Relaxed structures from a DFT study of these cases:
- the F-N pair (F on Cu's site and interstitial N) in Cu (Fm-3m); 108-site supercell
- F on Cu's site in Cu (Fm-3m); 108-site supercell
- interstitial N in Cu (Fm-3m); 108-site supercell

They can include metastable forms, forms that only their symmetry keeps from distorting, and reference structures, such as a clean host or a free molecule. Many lattices were held, and may come from another functional. Learned potentials proposed many of the starting structures, and made any amorphous part.

A supercell with F in place of Cu and interstitial N (107 Cu, 1 F and 1 N atoms), relaxed in r2SCAN:
109
Lattice="0 0 10.7158 10.7158 0 0 0 10.7158 0" pbc="T T T"
Cu 0.167 0 0
Cu 3.516 0 0
F 6.37 0 0
N 8.989 0 0
Cu 1.814 1.821 0
Cu 5.317 1.877 0
Cu 8.904 1.883 0
Cu 0.019 3.594 0
Cu 3.568 3.595 0
Cu 7.136 3.602 0
Cu 1.796 5.358 0
Cu 5.35 5.358 0
Cu 8.938 5.358 0
Cu 0.019 7.122 0
Cu 3.568 7.121 0
Cu 7.136 7.114 0
Cu 5.317 8.839 0
Cu 8.904 8.833 0
Cu 1.814 8.895 0
Cu 1.814 0 1.821
Cu 0.026 1.809 1.809
Cu 3.571 1.8 1.8
Cu 7.13 1.846 1.846
Cu 1.79 3.584 1.797
Cu 5.35 3.59 1.804
Cu 8.936 3.592 1.799
Cu 0.01 5.358 1.798
Cu 3.567 5.358 1.796
Cu 7.136 5.358 1.803
Cu 1.79 7.132 1.797
Cu 5.35 7.126 1.804
Cu 8.936 7.124 1.799
Cu 0.026 8.907 1.809
Cu 3.571 8.916 1.8
Cu 7.13 8.87 1.846
Cu 5.317 0 1.877
Cu 8.904 0 1.883
Cu 0.019 0 3.594
Cu 3.568 0 3.595
Cu 7.136 0 3.602
Cu 1.79 1.797 3.584
Cu 5.35 1.804 3.59
Cu 8.936 1.799 3.592
Cu 0.001 3.581 3.581
Cu 3.564 3.582 3.582
Cu 7.143 3.597 3.597
Cu 1.786 5.358 3.581
Cu 5.345 5.358 3.584
Cu 8.936 5.358 3.579
Cu 0.001 7.135 3.581
Cu 3.564 7.134 3.582
Cu 7.143 7.119 3.597
Cu 1.79 8.919 3.584
Cu 5.35 8.911 3.59
Cu 8.936 8.917 3.592
Cu 1.796 0 5.358
Cu 5.35 0 5.358
Cu 8.938 0 5.358
Cu 0.01 1.798 5.358
Cu 3.567 1.796 5.358
Cu 7.136 1.803 5.358
Cu 1.786 3.581 5.358
Cu 5.345 3.584 5.358
Cu 8.936 3.579 5.358
Cu 0.007 5.358 5.358
Cu 3.561 5.358 5.358
Cu 7.143 5.358 5.358
Cu 1.786 7.135 5.358
Cu 5.345 7.132 5.358
Cu 8.936 7.136 5.358
Cu 0.01 8.917 5.358
Cu 3.567 8.919 5.358
Cu 7.136 8.912 5.358
Cu 0.019 0 7.122
Cu 3.568 0 7.121
Cu 7.136 0 7.114
Cu 1.79 1.797 7.132
Cu 5.35 1.804 7.126
Cu 8.936 1.799 7.124
Cu 0.001 3.581 7.135
Cu 3.564 3.582 7.134
Cu 7.143 3.597 7.119
Cu 1.786 5.358 7.135
Cu 5.345 5.358 7.132
Cu 8.936 5.358 7.136
Cu 0.001 7.135 7.135
Cu 3.564 7.134 7.134
Cu 7.143 7.119 7.119
Cu 1.79 8.919 7.132
Cu 5.35 8.911 7.126
Cu 8.936 8.917 7.124
Cu 5.317 0 8.839
Cu 8.904 0 8.833
Cu 1.814 0 8.895
Cu 0.026 1.809 8.907
Cu 3.571 1.8 8.916
Cu 7.13 1.846 8.87
Cu 1.79 3.584 8.919
Cu 5.35 3.59 8.911
Cu 8.936 3.592 8.917
Cu 0.01 5.358 8.917
Cu 3.567 5.358 8.919
Cu 7.136 5.358 8.912
Cu 1.79 7.132 8.919
Cu 5.35 7.126 8.911
Cu 8.936 7.124 8.917
Cu 0.026 8.907 8.907
Cu 3.571 8.916 8.916
Cu 7.13 8.87 8.87

A supercell with F in place of Cu and interstitial N (107 Cu, 1 F and 1 N atoms), relaxed in r2SCAN:
109
Lattice="0 0 10.7158 10.7158 0 0 0 10.7158 0" pbc="T T T"
Cu 0.003 0.006 0.011
Cu 3.544 0.022 0.027
Cu 1.776 1.797 0.009
Cu 5.311 1.835 0.009
Cu 0.002 3.576 0.005
Cu 3.555 3.582 0.014
Cu 7.154 3.589 0.007
Cu 1.777 5.343 0.007
Cu 5.355 5.348 0.018
Cu 8.942 5.353 0.007
Cu 0.015 7.121 0.012
Cu 3.537 7.108 0.029
Cu 7.174 7.128 0.027
Cu 1.772 8.925 0.019
Cu 8.972 8.915 0.021
F 7.061 0.369 0.089
Cu 5.334 8.898 0.166
Cu 1.777 0.006 1.799
Cu 5.323 0.002 1.848
Cu 3.563 1.795 1.802
Cu 7.147 1.809 1.825
Cu 10.708 1.786 1.79
Cu 1.773 3.571 1.794
Cu 5.358 3.574 1.794
Cu 8.93 3.566 1.783
Cu 3.561 5.348 1.801
Cu 7.152 5.352 1.797
Cu 10.712 5.35 1.793
Cu 1.773 7.136 1.801
Cu 5.356 7.117 1.825
Cu 8.942 7.139 1.796
Cu 0.003 8.926 1.795
Cu 3.545 8.924 1.823
Cu 7.166 8.905 1.832
Cu 8.958 10.703 1.812
Cu 0.008 0.003 3.58
Cu 3.549 0.011 3.589
Cu 7.156 0.004 3.581
Cu 1.773 1.796 3.57
Cu 5.354 1.794 3.577
Cu 8.936 1.786 3.567
Cu 3.562 3.576 3.573
Cu 7.149 3.574 3.572
Cu 10.711 3.573 3.568
Cu 5.355 5.348 3.575
Cu 8.937 5.35 3.569
Cu 1.775 5.35 3.573
Cu 0 7.136 3.574
Cu 3.555 7.128 3.58
Cu 7.158 7.12 3.588
Cu 1.775 8.926 3.577
Cu 5.359 8.924 3.58
Cu 8.939 8.927 3.576
Cu 1.776 0.007 5.346
Cu 5.356 0.017 5.347
Cu 3.559 1.804 5.345
Cu 7.154 1.797 5.348
Cu 10.714 1.796 5.347
Cu 1.775 3.577 5.348
Cu 5.356 3.579 5.345
Cu 8.938 3.572 5.347
Cu 7.151 5.344 5.348
Cu 0 5.351 5.349
Cu 3.562 5.351 5.349
Cu 1.777 7.133 5.349
Cu 5.356 7.126 5.341
Cu 8.945 7.136 5.348
Cu 0.005 8.926 5.349
Cu 3.555 8.924 5.342
Cu 7.164 8.924 5.346
Cu 8.945 0.006 5.35
Cu 5.359 8.924 7.044
Cu 0.02 0.011 7.119
Cu 3.53 0.027 7.103
Cu 7.174 0.024 7.119
Cu 1.772 1.804 7.134
Cu 5.351 1.83 7.109
Cu 8.948 1.796 7.135
Cu 0.001 3.577 7.136
Cu 3.554 3.585 7.127
Cu 7.159 3.584 7.124
Cu 5.356 5.341 7.128
Cu 8.945 5.349 7.136
Cu 1.776 5.351 7.135
Cu 0.007 7.129 7.13
Cu 3.549 7.12 7.121
Cu 7.173 7.11 7.11
Cu 1.769 8.924 7.128
Cu 8.967 8.927 7.119
Cu 1.773 0.017 8.928
Cu 8.988 0.011 8.901
Cu 5.305 0.161 8.867
Cu 0.005 1.794 8.927
Cu 3.538 1.828 8.921
Cu 7.165 1.828 8.886
Cu 1.773 3.58 8.929
Cu 5.361 3.578 8.928
Cu 8.938 3.573 8.931
Cu 0.002 5.35 8.928
Cu 3.556 5.341 8.927
Cu 7.164 5.348 8.926
Cu 5.359 7.045 8.928
Cu 1.769 7.126 8.928
Cu 8.966 7.122 8.929
Cu 0.006 8.926 8.931
Cu 3.472 8.924 8.93
Cu 7.308 8.913 8.911
N 5.421 8.994 8.996
Cu 8.963 1.8 10.71

A supercell with F in place of Cu and interstitial N (107 Cu, 1 F and 1 N atoms), relaxed in r2SCAN:
109
Lattice="0 0 10.7158 10.7158 0 0 0 10.7158 0" pbc="T T T"
N 3.618 0 1.724
Cu 1.676 0 1.788
Cu 8.923 0 1.786
Cu 7.187 1.84 1.825
Cu 10.691 1.798 1.787
Cu 3.578 1.911 1.79
Cu 1.766 3.595 1.789
Cu 5.385 3.601 1.793
Cu 8.938 3.583 1.786
Cu 3.572 5.358 1.789
Cu 7.163 5.358 1.789
Cu 10.708 5.358 1.789
Cu 1.766 7.121 1.789
Cu 5.385 7.114 1.793
Cu 8.938 7.133 1.786
Cu 3.578 8.805 1.79
Cu 7.187 8.876 1.825
Cu 10.691 8.918 1.787
Cu 5.518 0 1.903
Cu 7.203 0 3.609
Cu 10.701 0 3.595
Cu 1.758 1.816 3.593
Cu 5.388 1.822 3.609
Cu 8.941 1.801 3.591
Cu 3.569 3.598 3.589
Cu 7.161 3.598 3.596
Cu 10.708 3.584 3.58
Cu 1.773 5.358 3.587
Cu 5.371 5.358 3.587
Cu 8.94 5.358 3.581
Cu 3.569 7.117 3.589
Cu 7.161 7.118 3.596
Cu 10.708 7.132 3.58
Cu 1.758 8.9 3.593
Cu 5.388 8.893 3.609
Cu 8.941 8.915 3.591
Cu 3.551 0 3.678
Cu 1.763 0 5.378
Cu 5.375 0 5.367
Cu 8.942 0 5.374
Cu 3.564 1.807 5.372
Cu 7.162 1.798 5.371
Cu 10.708 1.795 5.367
Cu 1.777 3.586 5.366
Cu 5.363 3.586 5.367
Cu 8.939 3.581 5.37
Cu 3.569 5.358 5.364
Cu 7.158 5.358 5.369
Cu 10.714 5.358 5.368
Cu 1.777 7.13 5.366
Cu 5.363 7.13 5.367
Cu 8.939 7.135 5.37
Cu 3.564 8.909 5.372
Cu 7.162 8.918 5.371
Cu 10.708 8.921 5.367
Cu 3.555 0 7.122
Cu 7.159 0 7.137
Cu 10.708 0 7.137
Cu 1.765 1.806 7.139
Cu 5.369 1.808 7.128
Cu 8.936 1.79 7.148
Cu 3.565 3.586 7.136
Cu 7.156 3.591 7.133
Cu 10.709 3.581 7.148
Cu 1.776 5.358 7.143
Cu 5.362 5.358 7.139
Cu 8.938 5.358 7.15
Cu 3.565 7.13 7.136
Cu 7.156 7.124 7.133
Cu 10.709 7.135 7.148
Cu 1.765 8.91 7.139
Cu 5.369 8.908 7.128
Cu 8.936 8.926 7.148
Cu 5.319 0 8.824
Cu 1.75 0 8.886
Cu 8.928 0 8.923
Cu 3.562 1.815 8.893
Cu 7.162 1.822 8.887
Cu 10.701 1.791 8.927
Cu 1.774 3.583 8.919
Cu 5.366 3.589 8.908
Cu 8.934 3.576 8.93
Cu 3.567 5.358 8.915
Cu 7.158 5.358 8.921
Cu 10.708 5.358 8.927
Cu 1.774 7.132 8.919
Cu 5.366 7.127 8.908
Cu 8.934 7.14 8.93
Cu 3.562 8.901 8.893
Cu 7.162 8.894 8.887
Cu 10.701 8.925 8.927
Cu 3.514 0 10.549
F 6.556 0 10.608
Cu 10.685 0 10.701
Cu 1.756 1.816 10.691
Cu 8.928 1.791 10.707
Cu 5.352 1.878 10.691
Cu 3.563 3.606 10.694
Cu 7.165 3.58 10.71
Cu 10.712 3.585 10.713
Cu 1.773 5.358 10.706
Cu 5.376 5.358 10.7
Cu 8.937 5.358 10.713
Cu 3.563 7.11 10.694
Cu 7.165 7.136 10.71
Cu 10.712 7.131 10.713
Cu 5.352 8.837 10.691
Cu 1.756 8.9 10.691
Cu 8.928 8.924 10.707
